Relaxed surfaces of TiTa6V12WS38 (P3)

Miller indices refer to the conventional cell with roughly a = 14.8 Å, c = 5.9 Å. A slab's termination, or an adsorbate's site, needn't be the most stable one. Unless it was free, the lattice is the bulk crystal's, which may come from another functional.

A (0001) slab (76 S, 12 Ta, 2 Ti, 24 V and 2 W atoms, net moment 2.3 μB), relaxed in r2SCAN with the first 59 atoms held:
116
Lattice="14.7999 0 0 7.3999 12.8171 0 0 0 25.2272" pbc="T T F"
W 0 0 6.723
S 2.077 0.239 7.56
S 13.554 1.68 7.56
S 6.568 10.898 7.56
S 7.762 0.932 7.719
S 4.632 2.334 7.692
S 10.463 2.844 7.692
S 16.357 3.612 7.665
S 7.4 4.272 7.66
S 13.336 4.989 7.744
S 4.326 5.629 7.719
S 10.112 6.257 7.719
S 15.967 7 7.689
S 7.105 7.639 7.692
S 12.879 8.306 7.689
S 18.611 9.055 7.744
S 9.75 9.662 7.665
S 15.554 10.328 7.689
S 12.452 11.59 7.744
S 18.293 12.359 7.665
Ta 5.623 0.689 9.03
Ta 11.392 4.525 9.03
Ta 5.185 7.603 9.03
Ti 0 0 9.108
V 11.657 1.215 9.109
V 2.624 2.114 9.109
V 14.543 3.363 9.121
V 14.103 6.917 9.116
V 16.558 8.755 9.116
V 7.919 9.487 9.109
V 13.738 9.962 9.116
V 19.415 10.913 9.121
V 10.441 11.357 9.121
V 8.43 2.815 9.167
V 5.623 4.108 9.167
Ta 17.188 5.396 9.213
V 8.147 5.893 9.167
Ta 10.879 8.051 9.213
Ta 16.332 12.187 9.213
S 3.795 0.449 10.498
S 9.72 1.183 10.527
S 6.593 2.471 10.55
S 12.514 3.062 10.498
S 3.564 3.808 10.527
S 9.364 4.474 10.55
S 15.168 5.197 10.51
S 6.243 5.872 10.55
S 12.129 6.491 10.529
S 17.914 7.259 10.529
S 8.915 7.826 10.527
S 5.891 9.306 10.498
S 11.717 9.9 10.51
S 17.515 10.537 10.51
S 14.357 11.885 10.529
S 15.58 1.804 10.631
S 14.8 8.545 10.63
S 8.572 11.239 10.631
S 20.248 12.591 10.631
W 0 0 12.096
S 16.373 3.636 13.541
S 9.762 9.637 13.541
S 18.265 12.362 13.541
S 1.927 0.218 13.573
S 7.76 0.936 13.647
S 13.648 1.56 13.573
S 4.64 2.332 13.618
S 10.461 2.852 13.618
S 7.4 4.272 13.571
S 13.343 4.985 13.628
S 4.33 5.628 13.647
S 10.109 6.253 13.647
S 15.964 7 13.617
S 7.099 7.633 13.618
S 12.88 8.309 13.617
S 18.611 9.063 13.628
S 15.556 10.325 13.617
S 6.625 11.039 13.573
S 12.446 11.586 13.628
Ta 5.597 0.646 14.933
Ta 11.441 4.524 14.933
Ta 5.161 7.647 14.933
V 11.682 1.188 14.985
V 2.588 2.106 14.985
V 14.574 3.331 15
V 14.089 6.924 15.021
V 16.559 8.739 15.021
V 7.93 9.523 14.985
V 13.752 9.971 15.021
V 19.428 10.956 15
V 10.398 11.348 15
Ti 0 0 15.091
V 8.42 2.817 15.075
V 5.629 4.116 15.075
Ta 17.202 5.357 15.143
V 8.15 5.884 15.075
Ta 10.839 8.058 15.143
Ta 16.359 12.219 15.143
S 3.769 0.438 16.393
S 9.738 1.194 16.447
S 12.536 3.045 16.393
S 3.565 3.786 16.447
S 15.167 5.189 16.405
S 12.131 6.484 16.436
S 17.919 7.264 16.436
S 8.897 7.837 16.447
S 5.895 9.334 16.393
S 11.71 9.904 16.405
S 17.522 10.541 16.405
S 14.349 11.887 16.436
S 15.591 1.825 16.468
S 6.587 2.476 16.453
S 9.362 4.466 16.453
S 6.251 5.874 16.453
S 14.8 8.545 16.538
S 8.585 11.22 16.468
S 20.224 12.59 16.468

A (0001) slab with C added as an adsorbate (1 C, 76 S, 12 Ta, 2 Ti, 24 V and 2 W atoms, net moment 4.2 μB), relaxed in r2SCAN with the first 77 atoms held:
117
Lattice="14.7999 0 0 7.3999 12.8171 0 0 0 25.2272" pbc="T T F"
S 14.8 8.545 6.203
S 3.778 0.446 6.329
S 9.733 1.19 6.294
S 15.586 1.818 6.253
S 6.589 2.477 6.286
S 12.524 3.049 6.329
S 3.564 3.793 6.294
S 9.36 4.468 6.286
S 15.169 5.192 6.332
S 6.251 5.872 6.286
S 12.133 6.485 6.301
S 17.917 7.265 6.301
S 8.903 7.834 6.294
S 5.898 9.322 6.329
S 11.712 9.901 6.332
S 17.519 10.54 6.332
S 8.581 11.227 6.253
S 14.349 11.884 6.301
S 20.233 12.589 6.253
Ti 0 0 7.649
Ta 17.207 5.377 7.595
Ta 10.853 8.044 7.595
Ta 16.34 12.214 7.595
V 11.691 1.187 7.734
V 2.583 2.098 7.734
V 8.424 2.811 7.671
V 14.561 3.324 7.716
V 5.622 4.117 7.671
V 8.154 5.89 7.671
V 14.095 6.924 7.722
V 16.556 8.744 7.722
V 7.926 9.531 7.734
V 13.749 9.966 7.722
V 19.44 10.948 7.716
V 10.399 11.362 7.716
Ta 5.598 0.677 7.802
Ta 11.414 4.509 7.802
Ta 5.188 7.631 7.802
S 7.759 0.932 9.107
S 4.624 2.33 9.132
S 10.47 2.839 9.132
S 13.341 4.98 9.08
S 4.328 5.632 9.107
S 10.113 6.254 9.107
S 15.967 7.002 9.134
S 7.106 7.648 9.132
S 12.881 8.306 9.134
S 18.617 9.064 9.08
S 15.552 10.326 9.134
S 12.442 11.591 9.08
S 1.93 0.221 9.17
S 13.644 1.561 9.17
S 16.357 3.615 9.161
S 7.4 4.272 9.168
S 9.752 9.661 9.161
S 6.626 11.035 9.17
S 18.29 12.358 9.161
W 0 0 10.631
S 15.58 1.804 12.096
S 14.8 8.545 12.097
S 8.572 11.239 12.096
S 20.248 12.591 12.096
S 3.795 0.449 12.23
S 9.72 1.183 12.201
S 6.593 2.471 12.177
S 12.514 3.062 12.23
S 3.564 3.808 12.201
S 9.364 4.474 12.177
S 15.168 5.197 12.217
S 6.243 5.872 12.177
S 12.129 6.491 12.199
S 17.914 7.259 12.199
S 8.915 7.826 12.201
S 5.891 9.306 12.23
S 11.717 9.9 12.217
S 17.515 10.537 12.217
S 14.357 11.885 12.199
Ti -0.001 0 13.546
Ta 17.186 5.429 13.534
Ta 10.908 8.036 13.534
Ta 16.306 12.169 13.534
V 11.605 1.222 13.593
V 2.656 2.156 13.593
V 8.43 2.815 13.563
V 14.548 3.404 13.589
V 5.623 4.109 13.563
V 8.147 5.893 13.563
V 14.09 6.92 13.613
V 16.562 8.742 13.613
V 7.939 9.439 13.593
V 13.748 9.972 13.613
V 19.378 10.897 13.59
V 10.474 11.333 13.589
Ta 5.626 0.706 13.699
Ta 11.376 4.519 13.699
Ta 5.199 7.592 13.699
S 7.757 0.933 15.014
S 4.63 2.34 15.04
S 10.459 2.839 15.04
S 13.332 4.986 14.976
S 4.329 5.633 15.014
S 10.113 6.252 15.014
S 7.112 7.638 15.04
S 18.615 9.053 14.976
S 12.453 11.595 14.976
S 2.007 0.234 15.113
S 13.595 1.621 15.115
S 16.36 3.617 15.051
S 7.4 4.273 15.07
S 15.962 6.998 15.05
S 12.879 8.312 15.05
S 9.752 9.658 15.051
S 15.559 10.325 15.05
S 6.599 10.966 15.117
S 18.287 12.36 15.051
W 0.003 0.002 16.238
C 0.007 0.006 17.988

A (0001) slab with C added as an adsorbate (1 C, 76 S, 12 Ta, 2 Ti, 24 V and 2 W atoms, net moment 4.1 μB), relaxed in r2SCAN with the first 77 atoms held:
117
Lattice="14.7999 0 0 7.3999 12.8171 0 0 0 25.2272" pbc="T T F"
S 14.8 8.545 6.203
S 3.778 0.446 6.329
S 9.733 1.19 6.294
S 15.586 1.818 6.253
S 6.589 2.477 6.286
S 12.524 3.049 6.329
S 3.564 3.793 6.294
S 9.36 4.468 6.286
S 15.169 5.192 6.332
S 6.251 5.872 6.286
S 12.133 6.485 6.301
S 17.917 7.265 6.301
S 8.903 7.834 6.294
S 5.898 9.322 6.329
S 11.712 9.901 6.332
S 17.519 10.54 6.332
S 8.581 11.227 6.253
S 14.349 11.884 6.301
S 20.233 12.589 6.253
Ti 0 0 7.649
Ta 17.207 5.377 7.595
Ta 10.853 8.044 7.595
Ta 16.34 12.214 7.595
V 11.691 1.187 7.734
V 2.583 2.098 7.734
V 8.424 2.811 7.671
V 14.561 3.324 7.716
V 5.622 4.117 7.671
V 8.154 5.89 7.671
V 14.095 6.924 7.722
V 16.556 8.744 7.722
V 7.926 9.531 7.734
V 13.749 9.966 7.722
V 19.44 10.948 7.716
V 10.399 11.362 7.716
Ta 5.598 0.677 7.802
Ta 11.414 4.509 7.802
Ta 5.188 7.631 7.802
S 7.759 0.932 9.107
S 4.624 2.33 9.132
S 10.47 2.839 9.132
S 13.341 4.98 9.08
S 4.328 5.632 9.107
S 10.113 6.254 9.107
S 15.967 7.002 9.134
S 7.106 7.648 9.132
S 12.881 8.306 9.134
S 18.617 9.064 9.08
S 15.552 10.326 9.134
S 12.442 11.591 9.08
S 1.93 0.221 9.17
S 13.644 1.561 9.17
S 16.357 3.615 9.161
S 7.4 4.272 9.168
S 9.752 9.661 9.161
S 6.626 11.035 9.17
S 18.29 12.358 9.161
W 0 0 10.631
S 15.58 1.804 12.096
S 14.8 8.545 12.097
S 8.572 11.239 12.096
S 20.248 12.591 12.096
S 3.795 0.449 12.23
S 9.72 1.183 12.201
S 6.593 2.471 12.177
S 12.514 3.062 12.23
S 3.564 3.808 12.201
S 9.364 4.474 12.177
S 15.168 5.197 12.217
S 6.243 5.872 12.177
S 12.129 6.491 12.199
S 17.914 7.259 12.199
S 8.915 7.826 12.201
S 5.891 9.306 12.23
S 11.717 9.9 12.217
S 17.515 10.537 12.217
S 14.357 11.885 12.199
Ta 17.174 5.457 13.503
Ta 10.897 8.033 13.526
Ta 16.322 12.171 13.531
V 11.591 1.194 13.569
V 2.681 2.15 13.597
V 8.427 2.814 13.571
V 14.524 3.408 13.595
V 5.618 4.106 13.559
V 8.148 5.894 13.573
V 14.081 6.926 13.618
V 16.548 8.752 13.624
V 7.972 9.448 13.592
V 13.751 9.972 13.608
V 19.362 10.917 13.584
V 10.467 11.31 13.553
Ta 5.65 0.694 13.681
Ta 11.344 4.518 13.677
Ta 5.225 7.581 13.705
Ti 14.821 0.042 13.754
S 2.246 0.234 14.975
S 7.763 0.93 15.015
S 13.434 1.795 14.981
S 4.663 2.348 15.033
S 10.441 2.845 15.036
S 13.313 5.013 14.964
S 4.317 5.627 15.005
S 10.114 6.258 15.019
S 12.879 8.317 15.048
S 18.612 9.045 14.962
S 12.468 11.587 14.965
S 16.324 3.524 15.145
S 7.397 4.274 15.074
S 15.967 6.979 15.052
S 7.121 7.637 15.053
S 9.764 9.662 15.059
S 15.556 10.325 15.054
S 18.283 12.364 15.064
S 6.549 10.845 15.166
W 15.225 0.975 16.096
C 7.112 12.143 16.06

A (0001) slab (76 S, 12 Ta, 2 Ti, 24 V and 2 W atoms, net moment 3.9 μB), relaxed in r2SCAN with the first 77 atoms held:
116
Lattice="14.7999 0 0 7.3999 12.8171 0 0 0 25.2272" pbc="T T F"
S 14.8 8.545 6.203
S 3.778 0.446 6.329
S 9.733 1.19 6.294
S 15.586 1.818 6.253
S 6.589 2.477 6.286
S 12.524 3.049 6.329
S 3.564 3.793 6.294
S 9.36 4.468 6.286
S 15.169 5.192 6.332
S 6.251 5.872 6.286
S 12.133 6.485 6.301
S 17.917 7.265 6.301
S 8.903 7.834 6.294
S 5.898 9.322 6.329
S 11.712 9.901 6.332
S 17.519 10.54 6.332
S 8.581 11.227 6.253
S 14.349 11.884 6.301
S 20.233 12.589 6.253
Ti 0 0 7.649
Ta 17.207 5.377 7.595
Ta 10.853 8.044 7.595
Ta 16.34 12.214 7.595
V 11.691 1.187 7.734
V 2.583 2.098 7.734
V 8.424 2.811 7.671
V 14.561 3.324 7.716
V 5.622 4.117 7.671
V 8.154 5.89 7.671
V 14.095 6.924 7.722
V 16.556 8.744 7.722
V 7.926 9.531 7.734
V 13.749 9.966 7.722
V 19.44 10.948 7.716
V 10.399 11.362 7.716
Ta 5.598 0.677 7.802
Ta 11.414 4.509 7.802
Ta 5.188 7.631 7.802
S 7.759 0.932 9.107
S 4.624 2.33 9.132
S 10.47 2.839 9.132
S 13.341 4.98 9.08
S 4.328 5.632 9.107
S 10.113 6.254 9.107
S 15.967 7.002 9.134
S 7.106 7.648 9.132
S 12.881 8.306 9.134
S 18.617 9.064 9.08
S 15.552 10.326 9.134
S 12.442 11.591 9.08
S 1.93 0.221 9.17
S 13.644 1.561 9.17
S 16.357 3.615 9.161
S 7.4 4.272 9.168
S 9.752 9.661 9.161
S 6.626 11.035 9.17
S 18.29 12.358 9.161
W 0 0 10.631
S 15.58 1.804 12.096
S 14.8 8.545 12.097
S 8.572 11.239 12.096
S 20.248 12.591 12.096
S 3.795 0.449 12.23
S 9.72 1.183 12.201
S 6.593 2.471 12.177
S 12.514 3.062 12.23
S 3.564 3.808 12.201
S 9.364 4.474 12.177
S 15.168 5.197 12.217
S 6.243 5.872 12.177
S 12.129 6.491 12.199
S 17.914 7.259 12.199
S 8.915 7.826 12.201
S 5.891 9.306 12.23
S 11.717 9.9 12.217
S 17.515 10.537 12.217
S 14.357 11.885 12.199
Ta 17.204 5.542 13.44
Ta 10.884 8.026 13.508
V 10.467 11.327 13.547
Ta 16.395 12.143 13.53
V 11.613 1.211 13.556
V 2.668 2.049 13.615
V 8.406 2.804 13.563
V 14.473 3.347 13.625
V 5.623 4.081 13.553
V 8.142 5.896 13.588
V 14.073 6.935 13.621
V 7.912 9.515 13.608
V 13.744 9.973 13.597
V 19.472 10.913 13.605
Ti 0.015 0.015 13.721
Ta 5.686 0.615 13.702
Ta 11.309 4.517 13.695
Ta 5.281 7.57 13.73
V 16.536 8.772 13.652
S 18.635 9.049 14.941
S 7.76 0.929 15.006
S 4.643 2.314 15.004
S 10.437 2.835 15.04
S 13.305 4.987 14.958
S 4.315 5.628 14.997
S 10.115 6.259 15.027
S 12.873 8.318 15.042
S 9.745 9.658 15.039
S 6.633 11.053 15.012
S 12.45 11.575 14.999
S 7.389 4.264 15.077
S 15.975 6.963 15.062
S 7.133 7.667 15.088
S 15.543 10.331 15.064
S 18.288 12.353 15.063
S 2.123 0.063 15.199
S 13.385 1.592 15.2
S 16.39 3.677 15.19
W 15.522 1.681 15.703

A (0001) slab with CH3 added as an adsorbate (1 C, 3 H, 76 S, 12 Ta, 2 Ti, 24 V and 2 W atoms, net moment 1.4 μB), relaxed in r2SCAN with the first 77 atoms held:
120
Lattice="14.7999 0 0 7.3999 12.8171 0 0 0 25.2272" pbc="T T F"
S 14.8 8.545 6.203
S 3.778 0.446 6.329
S 9.733 1.19 6.294
S 15.586 1.818 6.253
S 6.589 2.477 6.286
S 12.524 3.049 6.329
S 3.564 3.793 6.294
S 9.36 4.468 6.286
S 15.169 5.192 6.332
S 6.251 5.872 6.286
S 12.133 6.485 6.301
S 17.917 7.265 6.301
S 8.903 7.834 6.294
S 5.898 9.322 6.329
S 11.712 9.901 6.332
S 17.519 10.54 6.332
S 8.581 11.227 6.253
S 14.349 11.884 6.301
S 20.233 12.589 6.253
Ti 0 0 7.649
Ta 17.207 5.377 7.595
Ta 10.853 8.044 7.595
Ta 16.34 12.214 7.595
V 11.691 1.187 7.734
V 2.583 2.098 7.734
V 8.424 2.811 7.671
V 14.561 3.324 7.716
V 5.622 4.117 7.671
V 8.154 5.89 7.671
V 14.095 6.924 7.722
V 16.556 8.744 7.722
V 7.926 9.531 7.734
V 13.749 9.966 7.722
V 19.44 10.948 7.716
V 10.399 11.362 7.716
Ta 5.598 0.677 7.802
Ta 11.414 4.509 7.802
Ta 5.188 7.631 7.802
S 7.759 0.932 9.107
S 4.624 2.33 9.132
S 10.47 2.839 9.132
S 13.341 4.98 9.08
S 4.328 5.632 9.107
S 10.113 6.254 9.107
S 15.967 7.002 9.134
S 7.106 7.648 9.132
S 12.881 8.306 9.134
S 18.617 9.064 9.08
S 15.552 10.326 9.134
S 12.442 11.591 9.08
S 1.93 0.221 9.17
S 13.644 1.561 9.17
S 16.357 3.615 9.161
S 7.4 4.272 9.168
S 9.752 9.661 9.161
S 6.626 11.035 9.17
S 18.29 12.358 9.161
W 0 0 10.631
S 15.58 1.804 12.096
S 14.8 8.545 12.097
S 8.572 11.239 12.096
S 20.248 12.591 12.096
S 3.795 0.449 12.23
S 9.72 1.183 12.201
S 6.593 2.471 12.177
S 12.514 3.062 12.23
S 3.564 3.808 12.201
S 9.364 4.474 12.177
S 15.168 5.197 12.217
S 6.243 5.872 12.177
S 12.129 6.491 12.199
S 17.914 7.259 12.199
S 8.915 7.826 12.201
S 5.891 9.306 12.23
S 11.717 9.9 12.217
S 17.515 10.537 12.217
S 14.357 11.885 12.199
Ti 7.4 12.816 13.423
Ta 17.18 5.418 13.525
Ta 10.9 8.048 13.524
Ta 16.317 12.171 13.525
V 11.613 1.227 13.608
V 2.655 2.147 13.609
V 8.429 2.814 13.563
V 14.542 3.397 13.604
V 5.622 4.111 13.562
V 8.149 5.893 13.562
V 14.092 6.921 13.613
V 16.56 8.744 13.613
V 7.931 9.443 13.61
V 13.747 9.969 13.613
V 19.386 10.894 13.604
V 10.471 11.342 13.604
Ta 5.627 0.7 13.697
Ta 11.382 4.524 13.697
Ta 5.193 7.594 13.698
S 7.758 0.933 15.011
S 4.627 2.333 15.044
S 10.466 2.841 15.043
S 13.333 4.983 14.985
S 4.329 5.632 15.01
S 10.114 6.252 15.01
S 15.964 6.998 15.048
S 7.107 7.644 15.044
S 12.878 8.31 15.048
S 18.617 9.054 14.985
S 15.557 10.326 15.048
S 12.45 11.597 14.984
S 1.933 0.226 15.085
S 13.639 1.561 15.085
S 16.36 3.616 15.06
S 7.4 4.273 15.069
S 9.752 9.658 15.06
S 6.629 11.03 15.085
S 18.289 12.36 15.059
W 0 0.001 16.28
C 14.799 0.008 18.373
H 15.195 0.957 18.754
H 8.02 12.011 18.764
H 21.18 12.696 18.76

A (0001) slab with CH3 added as an adsorbate (1 C, 3 H, 76 S, 12 Ta, 2 Ti, 24 V and 2 W atoms, net moment 2.9 μB), relaxed in r2SCAN with the first 77 atoms held:
120
Lattice="14.7999 0 0 7.3999 12.8171 0 0 0 25.2272" pbc="T T F"
S 14.8 8.545 6.203
S 3.778 0.446 6.329
S 9.733 1.19 6.294
S 15.586 1.818 6.253
S 6.589 2.477 6.286
S 12.524 3.049 6.329
S 3.564 3.793 6.294
S 9.36 4.468 6.286
S 15.169 5.192 6.332
S 6.251 5.872 6.286
S 12.133 6.485 6.301
S 17.917 7.265 6.301
S 8.903 7.834 6.294
S 5.898 9.322 6.329
S 11.712 9.901 6.332
S 17.519 10.54 6.332
S 8.581 11.227 6.253
S 14.349 11.884 6.301
S 20.233 12.589 6.253
Ti 0 0 7.649
Ta 17.207 5.377 7.595
Ta 10.853 8.044 7.595
Ta 16.34 12.214 7.595
V 11.691 1.187 7.734
V 2.583 2.098 7.734
V 8.424 2.811 7.671
V 14.561 3.324 7.716
V 5.622 4.117 7.671
V 8.154 5.89 7.671
V 14.095 6.924 7.722
V 16.556 8.744 7.722
V 7.926 9.531 7.734
V 13.749 9.966 7.722
V 19.44 10.948 7.716
V 10.399 11.362 7.716
Ta 5.598 0.677 7.802
Ta 11.414 4.509 7.802
Ta 5.188 7.631 7.802
S 7.759 0.932 9.107
S 4.624 2.33 9.132
S 10.47 2.839 9.132
S 13.341 4.98 9.08
S 4.328 5.632 9.107
S 10.113 6.254 9.107
S 15.967 7.002 9.134
S 7.106 7.648 9.132
S 12.881 8.306 9.134
S 18.617 9.064 9.08
S 15.552 10.326 9.134
S 12.442 11.591 9.08
S 1.93 0.221 9.17
S 13.644 1.561 9.17
S 16.357 3.615 9.161
S 7.4 4.272 9.168
S 9.752 9.661 9.161
S 6.626 11.035 9.17
S 18.29 12.358 9.161
W 0 0 10.631
S 15.58 1.804 12.096
S 14.8 8.545 12.097
S 8.572 11.239 12.096
S 20.248 12.591 12.096
S 3.795 0.449 12.23
S 9.72 1.183 12.201
S 6.593 2.471 12.177
S 12.514 3.062 12.23
S 3.564 3.808 12.201
S 9.364 4.474 12.177
S 15.168 5.197 12.217
S 6.243 5.872 12.177
S 12.129 6.491 12.199
S 17.914 7.259 12.199
S 8.915 7.826 12.201
S 5.891 9.306 12.23
S 11.717 9.9 12.217
S 17.515 10.537 12.217
S 14.357 11.885 12.199
Ta 17.204 5.54 13.433
Ta 10.882 8.03 13.514
Ta 16.401 12.154 13.537
V 11.634 1.217 13.572
V 2.668 2.057 13.62
V 8.41 2.805 13.563
V 14.479 3.347 13.636
V 5.618 4.079 13.558
V 8.144 5.891 13.586
V 14.071 6.933 13.62
V 7.92 9.504 13.606
V 13.741 9.982 13.595
V 19.453 10.906 13.603
V 10.457 11.347 13.563
Ta 5.674 0.62 13.693
Ta 11.334 4.515 13.691
Ta 5.287 7.564 13.725
V 16.532 8.776 13.653
Ti 7.351 12.697 13.696
S 18.63 9.043 14.936
S 7.759 0.929 15.005
S 4.637 2.305 15.018
S 10.452 2.83 15.036
S 13.307 4.978 14.981
S 4.319 5.636 14.996
S 10.115 6.254 15.023
S 12.872 8.319 15.041
S 9.746 9.658 15.044
S 6.612 11.001 15.04
S 12.437 11.582 15.001
S 2.009 0.117 15.078
S 13.499 1.546 15.069
S 16.398 3.687 15.117
S 7.391 4.262 15.076
S 15.974 6.972 15.058
S 7.138 7.662 15.086
S 15.536 10.331 15.062
S 18.289 12.35 15.071
W 15.554 1.764 15.895
C 15.488 1.701 17.974
H 15.066 0.745 18.301
H 1.699 1.799 18.384
H 14.861 2.513 18.359

A (0001) slab with C added as an adsorbate (1 C, 76 S, 12 Ta, 2 Ti, 24 V and 2 W atoms, net moment 3.9 μB), relaxed in r2SCAN with the first 77 atoms held:
117
Lattice="14.7999 0 0 7.3999 12.8171 0 0 0 25.2272" pbc="T T F"
S 14.8 8.545 6.203
S 3.778 0.446 6.329
S 9.733 1.19 6.294
S 15.586 1.818 6.253
S 6.589 2.477 6.286
S 12.524 3.049 6.329
S 3.564 3.793 6.294
S 9.36 4.468 6.286
S 15.169 5.192 6.332
S 6.251 5.872 6.286
S 12.133 6.485 6.301
S 17.917 7.265 6.301
S 8.903 7.834 6.294
S 5.898 9.322 6.329
S 11.712 9.901 6.332
S 17.519 10.54 6.332
S 8.581 11.227 6.253
S 14.349 11.884 6.301
S 20.233 12.589 6.253
Ti 0 0 7.649
Ta 17.207 5.377 7.595
Ta 10.853 8.044 7.595
Ta 16.34 12.214 7.595
V 11.691 1.187 7.734
V 2.583 2.098 7.734
V 8.424 2.811 7.671
V 14.561 3.324 7.716
V 5.622 4.117 7.671
V 8.154 5.89 7.671
V 14.095 6.924 7.722
V 16.556 8.744 7.722
V 7.926 9.531 7.734
V 13.749 9.966 7.722
V 19.44 10.948 7.716
V 10.399 11.362 7.716
Ta 5.598 0.677 7.802
Ta 11.414 4.509 7.802
Ta 5.188 7.631 7.802
S 7.759 0.932 9.107
S 4.624 2.33 9.132
S 10.47 2.839 9.132
S 13.341 4.98 9.08
S 4.328 5.632 9.107
S 10.113 6.254 9.107
S 15.967 7.002 9.134
S 7.106 7.648 9.132
S 12.881 8.306 9.134
S 18.617 9.064 9.08
S 15.552 10.326 9.134
S 12.442 11.591 9.08
S 1.93 0.221 9.17
S 13.644 1.561 9.17
S 16.357 3.615 9.161
S 7.4 4.272 9.168
S 9.752 9.661 9.161
S 6.626 11.035 9.17
S 18.29 12.358 9.161
W 0 0 10.631
S 15.58 1.804 12.096
S 14.8 8.545 12.097
S 8.572 11.239 12.096
S 20.248 12.591 12.096
S 3.795 0.449 12.23
S 9.72 1.183 12.201
S 6.593 2.471 12.177
S 12.514 3.062 12.23
S 3.564 3.808 12.201
S 9.364 4.474 12.177
S 15.168 5.197 12.217
S 6.243 5.872 12.177
S 12.129 6.491 12.199
S 17.914 7.259 12.199
S 8.915 7.826 12.201
S 5.891 9.306 12.23
S 11.717 9.9 12.217
S 17.515 10.537 12.217
S 14.357 11.885 12.199
Ta 17.209 5.527 13.456
Ta 10.876 8.033 13.516
Ta 16.368 12.165 13.529
V 11.612 1.21 13.592
V 2.655 2.071 13.581
V 8.415 2.81 13.564
V 14.495 3.351 13.585
V 5.619 4.087 13.551
V 8.147 5.89 13.578
V 14.073 6.93 13.619
V 16.533 8.789 13.642
V 7.921 9.51 13.601
V 13.745 9.979 13.597
V 19.447 10.912 13.596
V 10.464 11.329 13.578
Ta 5.653 0.65 13.702
Ta 11.355 4.519 13.697
Ta 5.269 7.581 13.728
Ti 7.36 12.72 13.701
S 18.628 9.054 14.945
S 7.759 0.928 15.006
S 4.633 2.317 15.015
S 10.443 2.836 15.033
S 13.318 4.977 14.971
S 4.33 5.639 14.997
S 10.113 6.253 15.02
S 15.972 6.993 15.045
S 12.876 8.313 15.038
S 6.615 11.006 15.018
S 12.449 11.579 14.99
S 2.007 0.123 15.085
S 13.514 1.55 15.079
S 16.39 3.679 15.105
S 7.39 4.266 15.071
S 7.135 7.666 15.075
S 9.748 9.654 15.05
S 15.54 10.331 15.061
S 18.287 12.346 15.063
W 15.56 1.761 16.047
C 15.595 1.839 17.804

A (0001) slab (76 S, 12 Ta, 2 Ti, 24 V and 2 W atoms, net moment 2 μB), relaxed in r2SCAN with the first 77 atoms held:
116
Lattice="14.7999 0 0 7.3999 12.8171 0 0 0 25.2272" pbc="T T F"
S 14.8 8.545 6.203
S 3.778 0.446 6.329
S 9.733 1.19 6.294
S 15.586 1.818 6.253
S 6.589 2.477 6.286
S 12.524 3.049 6.329
S 3.564 3.793 6.294
S 9.36 4.468 6.286
S 15.169 5.192 6.332
S 6.251 5.872 6.286
S 12.133 6.485 6.301
S 17.917 7.265 6.301
S 8.903 7.834 6.294
S 5.898 9.322 6.329
S 11.712 9.901 6.332
S 17.519 10.54 6.332
S 8.581 11.227 6.253
S 14.349 11.884 6.301
S 20.233 12.589 6.253
Ti 0 0 7.649
Ta 17.207 5.377 7.595
Ta 10.853 8.044 7.595
Ta 16.34 12.214 7.595
V 11.691 1.187 7.734
V 2.583 2.098 7.734
V 8.424 2.811 7.671
V 14.561 3.324 7.716
V 5.622 4.117 7.671
V 8.154 5.89 7.671
V 14.095 6.924 7.722
V 16.556 8.744 7.722
V 7.926 9.531 7.734
V 13.749 9.966 7.722
V 19.44 10.948 7.716
V 10.399 11.362 7.716
Ta 5.598 0.677 7.802
Ta 11.414 4.509 7.802
Ta 5.188 7.631 7.802
S 7.759 0.932 9.107
S 4.624 2.33 9.132
S 10.47 2.839 9.132
S 13.341 4.98 9.08
S 4.328 5.632 9.107
S 10.113 6.254 9.107
S 15.967 7.002 9.134
S 7.106 7.648 9.132
S 12.881 8.306 9.134
S 18.617 9.064 9.08
S 15.552 10.326 9.134
S 12.442 11.591 9.08
S 1.93 0.221 9.17
S 13.644 1.561 9.17
S 16.357 3.615 9.161
S 7.4 4.272 9.168
S 9.752 9.661 9.161
S 6.626 11.035 9.17
S 18.29 12.358 9.161
W 0 0 10.631
S 15.58 1.804 12.096
S 14.8 8.545 12.097
S 8.572 11.239 12.096
S 20.248 12.591 12.096
S 3.795 0.449 12.23
S 9.72 1.183 12.201
S 6.593 2.471 12.177
S 12.514 3.062 12.23
S 3.564 3.808 12.201
S 9.364 4.474 12.177
S 15.168 5.197 12.217
S 6.243 5.872 12.177
S 12.129 6.491 12.199
S 17.914 7.259 12.199
S 8.915 7.826 12.201
S 5.891 9.306 12.23
S 11.717 9.9 12.217
S 17.515 10.537 12.217
S 14.357 11.885 12.199
Ta 17.204 5.521 13.412
Ta 10.882 8.032 13.505
Ta 16.419 12.165 13.536
V 11.641 1.225 13.577
V 8.403 2.805 13.565
V 5.615 4.08 13.555
V 8.144 5.893 13.589
V 14.081 6.934 13.623
V 7.914 9.511 13.604
V 13.739 9.976 13.595
V 19.467 10.908 13.596
V 10.455 11.354 13.565
Ta 5.678 0.595 13.689
V 2.606 2.044 13.677
V 14.507 3.296 13.685
Ta 11.32 4.512 13.689
Ta 5.285 7.562 13.728
V 16.53 8.784 13.651
Ti 7.397 12.783 13.704
S 18.633 9.05 14.933
S 7.753 0.929 15.003
S 4.623 2.298 14.995
S 10.446 2.831 15.038
S 13.319 4.965 14.959
S 4.327 5.642 14.993
S 10.119 6.253 15.022
S 15.977 6.991 15.049
S 12.872 8.314 15.039
S 9.741 9.649 15.04
S 6.616 11.018 15.006
S 12.438 11.574 15.007
S 2.024 0.049 15.15
S 13.442 1.511 15.147
S 7.388 4.26 15.077
S 7.139 7.666 15.085
S 15.534 10.334 15.057
S 18.285 12.346 15.072
S 16.455 3.808 15.188
W 15.585 1.83 15.685
